Relaxed structures: Sr4TiCoO8

Hydrostatic pressure was applied to Sr4TiCoO8. The atoms and the lattice relaxed at each pressure.

Sr4TiCoO8 (Cmmm), at 4 GPa, spin-polarized, relaxed in PBEsol (Quantum ESPRESSO):
{"group": "Cmmm", "cell": {"a": 5.307, "b": 12.348, "c": 5.302}, "sites": [["Co", "2a", 0, 0, 0], ["O", "4i", 0, 0.1557, 0], ["O", "4j", 0, 0.3399, 0.5], ["O", "8o", 0.2455, 0, 0.2442], ["Sr", "4i", 0, 0.3542, 0], ["Sr", "4j", 0, 0.144, 0.5], ["Ti", "2c", 0, 0.5, 0.5]]}

Sr4TiCoO8 (Cmmm), at 8 GPa, spin-polarized, relaxed in r2SCAN (VASP) (doubtful: the run may have ended in a false, metastable or unconverged electronic or spin state):
{"group": "Cmmm", "cell": {"a": 5.291, "b": 12.392, "c": 5.289}, "sites": [["Co", "2a", 0, 0, 0], ["O", "4i", 0, 0.1564, 0], ["O", "4j", 0, 0.3403, 0.5], ["O", "8o", 0.2453, 0, 0.244], ["Sr", "4i", 0, 0.3533, 0], ["Sr", "4j", 0, 0.145, 0.5], ["Ti", "2c", 0, 0.5, 0.5]]}

Sr4TiCoO8 (Cmmm), at 8 GPa, spin-polarized, relaxed in PBEsol (Quantum ESPRESSO):
{"group": "Cmmm", "cell": {"a": 5.265, "b": 12.249, "c": 5.26}, "sites": [["Co", "2a", 0, 0, 0], ["O", "4i", 0, 0.1564, 0], ["O", "4j", 0, 0.3392, 0.5], ["O", "8o", 0.2455, 0, 0.2441], ["Sr", "4i", 0, 0.3537, 0], ["Sr", "4j", 0, 0.1443, 0.5], ["Ti", "2c", 0, 0.5, 0.5]]}

Sr4TiCoO8 (Cmmm), at 12 GPa, spin-polarized, relaxed in PBEsol (Quantum ESPRESSO):
{"group": "Cmmm", "cell": {"a": 5.228, "b": 12.162, "c": 5.222}, "sites": [["Co", "2a", 0, 0, 0], ["O", "4i", 0, 0.1569, 0], ["O", "4j", 0, 0.3385, 0.5], ["O", "8o", 0.2455, 0, 0.2439], ["Sr", "4i", 0, 0.3532, 0], ["Sr", "4j", 0, 0.1445, 0.5], ["Ti", "2c", 0, 0.5, 0.5]]}
